Relaxed structures from a DFT study of pyrrole adsorbed on amorphous Si3N4 with 4.3 NH2 and 4.3 NH per nm²

They can include metastable forms and reference structures, such as a clean host or a free molecule. Learned potentials proposed many of the starting structures, and made any amorphous part.

A slab (C4H33N47Si31), relaxed in r2SCAN+rVV10 with the first 39 atoms held:
115
Lattice="10.7284 0 0 0.5929 10.8538 0 0 0 30" pbc="T T F"
H 2.188 4.547 5
H 5.754 2.33 5.18
H 10.494 4.261 5.169
H 3.997 7.335 5.398
H 6.981 8.052 5.417
H 3.483 2.948 5.589
H 6.258 10.457 5.727
H 5.228 4.859 5.786
Si 1.007 4.577 5.898
H 1.956 8.568 6.009
H 10.335 1.802 6.179
N 3.734 6.919 6.282
Si 5.192 1.868 6.478
N 3.711 2.662 6.536
N 8.811 6.255 6.483
H 2.967 10.382 6.474
N 5.474 0.144 6.553
H 8.732 0.884 6.606
H 11.187 8.916 6.608
N 0.959 6.191 6.706
Si 7.428 7.49 6.714
N 8.138 0.096 6.828
Si 4.791 5.75 6.882
Si 2.231 7.385 6.867
N 10.335 8.554 7.019
N 1.193 3.546 7.276
Si 10.277 6.88 7.401
N 3.258 10.443 7.433
Si 10.619 2.415 7.501
N 6.178 6.616 7.522
Si 6.697 0.455 7.707
N 6.376 2.136 7.84
Si 2.889 3.427 7.774
Si 9.291 9.658 7.783
Si 8.696 4.95 7.914
N 7.897 8.588 7.904
N 9.094 3.269 7.985
N 3.942 4.813 8.137
N 2.371 7.853 8.543
Si 2.251 0.795 8.613
N 0.53 1.138 8.566
Si 3.473 9.263 8.637
Si 7.493 3.033 8.842
N 9.796 5.97 8.789
N 7.275 4.749 8.895
N 3.07 2.258 8.992
N 4.976 8.64 8.992
Si 6.627 8.928 9.01
Si 6.409 6.202 9.217
N 7.1 10.531 9.341
N 9.647 10.507 9.309
Si 3.918 5.083 9.827
N 3.393 10.561 9.812
Si 10.52 0.262 9.902
Si 1.993 7.071 10.111
N 6.965 7.631 10.134
N 5.002 6.277 10.236
N 2.297 5.343 10.275
Si 10.052 5.743 10.447
N 7.777 2.468 10.461
Si 8.428 10.302 10.496
Si 3.638 2.437 10.619
N 4.626 3.777 10.605
Si 4.765 7.95 10.626
N 0.953 9.677 10.63
N 10.526 4.109 10.813
N 0.404 7.042 10.763
N 3.072 8.019 11.14
N 4.719 1.245 11.221
N 10.449 1.347 11.276
Si 9.425 2.78 11.27
N 8.962 8.828 11.345
Si 4.327 10.702 11.279
Si 1.462 4.253 11.396
Si 10.639 8.552 11.424
Si 6.425 1.752 11.522
H 5.053 3.995 11.503
N 8.742 6.024 11.52
N 2.203 2.677 11.572
Si 7.907 7.487 11.556
N 5.224 9.279 11.696
H 6.188 9.581 11.823
N 7.259 0.29 11.856
Si 2.136 9.353 11.853
Si 1.242 1.393 12.237
H 8.526 5.264 12.156
N 2.912 10.827 12.331
H 7.606 0.05 12.776
N 6.194 2.849 12.811
N 9.013 3.224 12.903
N 0.858 8.773 12.886
N 1.581 4.943 12.963
H 1.228 5.875 13.118
N 7.066 7.493 13.072
H 6.167 7.956 13.138
H 6.978 3.381 13.159
H 9.848 3.554 13.379
H 8.635 2.474 13.476
H 5.547 2.581 13.537
H 7.012 6.592 13.528
H 0.982 8.075 13.605
N 0.756 1.806 13.841
H 1.413 4.336 13.752
H 10.612 1.385 14.134
H 7.957 8.923 14.223
H 1.461 1.591 14.537
H 10.195 10.041 14.568
N 8.083 9.806 14.722
C 9.266 10.466 14.917
H 6.031 10.199 15.145
C 7.048 10.549 15.218
C 8.386 0.8 15.561
C 6.98 0.851 15.751
H 9.105 1.532 15.897
H 6.42 1.635 16.236

A slab (C4H33N47Si31), relaxed in r2SCAN+rVV10 with the first 39 atoms held:
115
Lattice="10.7284 0 0 0.5929 10.8538 0 0 0 30" pbc="T T F"
H 2.188 4.547 5
H 5.754 2.33 5.18
H 10.494 4.261 5.169
H 3.997 7.335 5.398
H 6.981 8.052 5.417
H 3.483 2.948 5.589
H 6.258 10.457 5.727
H 5.228 4.859 5.786
Si 1.007 4.577 5.898
H 1.956 8.568 6.009
H 10.335 1.802 6.179
N 3.734 6.919 6.282
Si 5.192 1.868 6.478
N 3.711 2.662 6.536
N 8.811 6.255 6.483
H 2.967 10.382 6.474
N 5.474 0.144 6.553
H 8.732 0.884 6.606
H 11.187 8.916 6.608
N 0.959 6.191 6.706
Si 7.428 7.49 6.714
N 8.138 0.096 6.828
Si 4.791 5.75 6.882
Si 2.231 7.385 6.867
N 10.335 8.554 7.019
N 1.193 3.546 7.276
Si 10.277 6.88 7.401
N 3.258 10.443 7.433
Si 10.619 2.415 7.501
N 6.178 6.616 7.522
Si 6.697 0.455 7.707
N 6.376 2.136 7.84
Si 2.889 3.427 7.774
Si 9.291 9.658 7.783
Si 8.696 4.95 7.914
N 7.897 8.588 7.904
N 9.094 3.269 7.985
N 3.942 4.813 8.137
N 2.371 7.853 8.543
Si 2.262 0.794 8.616
N 0.54 1.137 8.561
Si 3.486 9.261 8.627
Si 7.499 3.027 8.841
N 9.798 5.967 8.784
N 7.277 4.741 8.897
N 3.076 2.26 8.996
N 4.979 8.623 8.993
Si 6.638 8.919 9.038
Si 6.423 6.199 9.215
N 7.102 10.531 9.344
N 9.644 10.525 9.318
Si 3.924 5.091 9.825
N 3.428 10.558 9.807
Si 10.528 0.267 9.899
Si 1.965 7.064 10.102
N 7.03 7.592 10.101
N 5.012 6.282 10.248
N 2.3 5.34 10.285
Si 10.03 5.747 10.441
N 7.8 2.455 10.458
Si 8.423 10.344 10.514
Si 3.664 2.449 10.617
N 4.644 3.79 10.593
Si 4.705 7.943 10.611
N 0.963 9.674 10.601
N 10.513 4.114 10.801
N 11.109 7.049 10.761
N 3.036 7.988 11.141
N 4.745 1.268 11.235
N 10.502 1.353 11.276
Si 9.443 2.76 11.277
Si 4.383 10.707 11.262
Si 1.433 4.242 11.37
Si 10.635 8.575 11.419
N 8.959 8.864 11.372
H 5.109 3.989 11.478
N 8.734 6.033 11.521
Si 7.917 7.515 11.544
Si 6.453 1.781 11.55
N 2.231 2.71 11.577
N 5.255 9.274 11.586
Si 2.143 9.361 11.826
N 7.383 0.391 11.903
Si 1.301 1.4 12.243
H 8.522 5.306 12.193
N 2.939 10.818 12.31
H 5.829 9.134 12.41
H 7.845 10.693 12.739
N 6.208 2.931 12.794
N 9.065 3.218 12.913
N 0.86 8.812 12.87
N 1.318 4.839 13.006
N 7.033 7.65 13.034
H 7.034 3.409 13.131
H 0.936 5.776 13.078
H 9.846 3.712 13.332
H 6.386 6.903 13.259
H 8.784 2.463 13.527
H 2.196 4.818 13.513
H 5.602 2.655 13.559
H 0.97 8.142 13.617
H 7.614 7.826 13.843
N 1.039 1.765 13.912
H 0.807 2.73 14.114
H 4.917 10.087 14.257
H 0.425 1.141 14.42
H 2.92 1.291 14.557
C 4.673 0.104 14.787
N 3.867 1.194 14.933
C 5.864 0.36 15.436
H 7.295 10.538 15.514
C 4.514 2.145 15.67
H 4.033 3.08 15.912
C 5.763 1.659 15.998
H 6.51 2.176 16.579

A slab (C4H33N47Si31), relaxed in r2SCAN+rVV10 with the first 39 atoms held:
115
Lattice="10.7284 0 0 0.5929 10.8538 0 0 0 30" pbc="T T F"
H 2.188 4.547 5
H 5.754 2.33 5.18
H 10.494 4.261 5.169
H 3.997 7.335 5.398
H 6.981 8.052 5.417
H 3.483 2.948 5.589
H 6.258 10.457 5.727
H 5.228 4.859 5.786
Si 1.007 4.577 5.898
H 1.956 8.568 6.009
H 10.335 1.802 6.179
N 3.734 6.919 6.282
Si 5.192 1.868 6.478
N 3.711 2.662 6.536
N 8.811 6.255 6.483
H 2.967 10.382 6.474
N 5.474 0.144 6.553
H 8.732 0.884 6.606
H 11.187 8.916 6.608
N 0.959 6.191 6.706
Si 7.428 7.49 6.714
N 8.138 0.096 6.828
Si 4.791 5.75 6.882
Si 2.231 7.385 6.867
N 10.335 8.554 7.019
N 1.193 3.546 7.276
Si 10.277 6.88 7.401
N 3.258 10.443 7.433
Si 10.619 2.415 7.501
N 6.178 6.616 7.522
Si 6.697 0.455 7.707
N 6.376 2.136 7.84
Si 2.889 3.427 7.774
Si 9.291 9.658 7.783
Si 8.696 4.95 7.914
N 7.897 8.588 7.904
N 9.094 3.269 7.985
N 3.942 4.813 8.137
N 2.371 7.853 8.543
Si 2.261 0.794 8.616
N 0.54 1.138 8.559
Si 3.487 9.26 8.629
Si 7.496 3.03 8.837
N 9.803 5.961 8.787
N 7.274 4.741 8.891
N 3.073 2.264 9.001
N 4.98 8.626 9.002
Si 6.64 8.915 9.043
Si 6.425 6.202 9.218
N 7.102 10.531 9.343
N 9.644 10.526 9.313
Si 3.921 5.099 9.821
N 3.425 10.559 9.807
Si 10.525 0.27 9.895
Si 1.962 7.07 10.101
N 7.038 7.588 10.101
N 5.012 6.285 10.248
N 2.294 5.346 10.267
Si 10.03 5.747 10.448
N 7.788 2.461 10.458
Si 8.424 10.337 10.508
Si 3.656 2.451 10.623
N 4.635 3.795 10.597
Si 4.703 7.945 10.62
N 0.963 9.681 10.603
N 10.525 4.116 10.829
N 11.109 7.051 10.764
N 3.032 7.992 11.143
N 4.741 1.269 11.237
N 10.487 1.36 11.267
Si 9.432 2.772 11.276
Si 4.38 10.705 11.261
Si 1.459 4.262 11.38
Si 10.635 8.578 11.419
N 8.96 8.864 11.365
Si 6.451 1.773 11.539
H 5.093 4.026 11.472
N 8.722 6.023 11.513
N 2.231 2.709 11.595
Si 7.915 7.512 11.555
N 5.263 9.28 11.587
Si 2.143 9.371 11.829
N 7.388 0.39 11.897
Si 1.271 1.402 12.228
H 8.578 5.327 12.236
N 2.943 10.835 12.313
H 5.733 9.1 12.471
H 7.839 10.666 12.714
N 6.184 2.851 12.839
N 9.002 3.196 12.908
N 0.859 8.82 12.871
N 1.557 5.004 12.958
N 7.054 7.666 13.037
H 0.967 5.821 13.065
H 6.88 3.481 13.205
H 8.539 2.448 13.412
H 5.362 2.742 13.408
H 9.843 3.418 13.431
H 6.418 6.941 13.352
H 3.209 6.06 13.582
H 0.958 8.159 13.628
H 1.36 4.354 13.712
N 0.786 1.829 13.836
H 7.592 7.978 13.833
H 10.72 1.295 14.168
N 3.898 6.455 14.227
H 3.289 8.504 14.272
H 1.535 1.705 14.507
H 4.915 4.652 14.728
C 3.934 7.743 14.68
C 4.814 5.708 14.914
C 4.899 7.829 15.659
C 5.461 6.536 15.809
H 5.171 8.721 16.2
H 6.242 6.241 16.492

A slab (C4H33N47Si31), relaxed in r2SCAN+rVV10 with the first 39 atoms held:
115
Lattice="10.7284 0 0 0.5929 10.8538 0 0 0 30" pbc="T T F"
H 2.188 4.547 5
H 5.754 2.33 5.18
H 10.494 4.261 5.169
H 3.997 7.335 5.398
H 6.981 8.052 5.417
H 3.483 2.948 5.589
H 6.258 10.457 5.727
H 5.228 4.859 5.786
Si 1.007 4.577 5.898
H 1.956 8.568 6.009
H 10.335 1.802 6.179
N 3.734 6.919 6.282
Si 5.192 1.868 6.478
N 3.711 2.662 6.536
N 8.811 6.255 6.483
H 2.967 10.382 6.474
N 5.474 0.144 6.553
H 8.732 0.884 6.606
H 11.187 8.916 6.608
N 0.959 6.191 6.706
Si 7.428 7.49 6.714
N 8.138 0.096 6.828
Si 4.791 5.75 6.882
Si 2.231 7.385 6.867
N 10.335 8.554 7.019
N 1.193 3.546 7.276
Si 10.277 6.88 7.401
N 3.258 10.443 7.433
Si 10.619 2.415 7.501
N 6.178 6.616 7.522
Si 6.697 0.455 7.707
N 6.376 2.136 7.84
Si 2.889 3.427 7.774
Si 9.291 9.658 7.783
Si 8.696 4.95 7.914
N 7.897 8.588 7.904
N 9.094 3.269 7.985
N 3.942 4.813 8.137
N 2.371 7.853 8.543
Si 2.262 0.795 8.616
N 0.54 1.137 8.559
Si 3.487 9.26 8.629
Si 7.496 3.03 8.837
N 9.801 5.962 8.786
N 7.274 4.741 8.892
N 3.072 2.264 9.002
N 4.98 8.627 9.001
Si 6.64 8.915 9.042
Si 6.425 6.201 9.218
N 7.103 10.53 9.343
N 9.645 10.525 9.313
Si 3.921 5.098 9.821
N 3.425 10.558 9.807
Si 10.526 0.268 9.895
Si 1.963 7.068 10.101
N 7.037 7.589 10.102
N 5.011 6.285 10.246
N 2.294 5.344 10.266
Si 10.029 5.746 10.447
N 7.788 2.46 10.458
Si 8.426 10.335 10.508
Si 3.656 2.452 10.625
N 4.635 3.795 10.599
Si 4.705 7.944 10.619
N 0.964 9.68 10.605
N 10.523 4.113 10.819
N 11.109 7.049 10.765
N 3.033 7.99 11.143
N 4.742 1.269 11.237
N 10.488 1.359 11.266
Si 9.433 2.772 11.274
Si 4.382 10.705 11.26
Si 1.454 4.262 11.38
Si 10.637 8.576 11.422
N 8.963 8.862 11.366
Si 6.453 1.771 11.537
H 5.091 4.024 11.477
N 8.721 6.021 11.511
N 2.231 2.711 11.599
Si 7.916 7.511 11.556
N 5.264 9.279 11.587
Si 2.145 9.371 11.83
N 7.388 0.388 11.896
Si 1.271 1.401 12.23
H 8.576 5.324 12.234
N 2.946 10.835 12.313
H 5.734 9.098 12.47
H 7.839 10.664 12.713
N 6.187 2.854 12.834
N 9.009 3.198 12.907
N 0.864 8.817 12.873
N 1.53 5.006 12.953
N 7.06 7.667 13.039
H 0.895 5.786 13.082
H 6.897 3.465 13.205
H 8.559 2.445 13.416
H 5.398 2.704 13.44
H 9.853 3.429 13.423
H 3.155 6.313 13.442
H 6.438 6.936 13.367
H 0.968 8.155 13.628
H 1.41 4.351 13.718
N 0.785 1.818 13.839
H 7.594 8.004 13.828
N 3.856 6.58 14.13
H 10.717 1.285 14.166
H 4.673 4.641 14.422
H 3.46 8.666 14.383
H 1.532 1.687 14.512
C 4.684 5.673 14.73
C 4.018 7.804 14.714
C 5.403 6.33 15.706
C 4.978 7.683 15.696
H 5.334 8.479 16.33
H 6.144 5.886 16.352
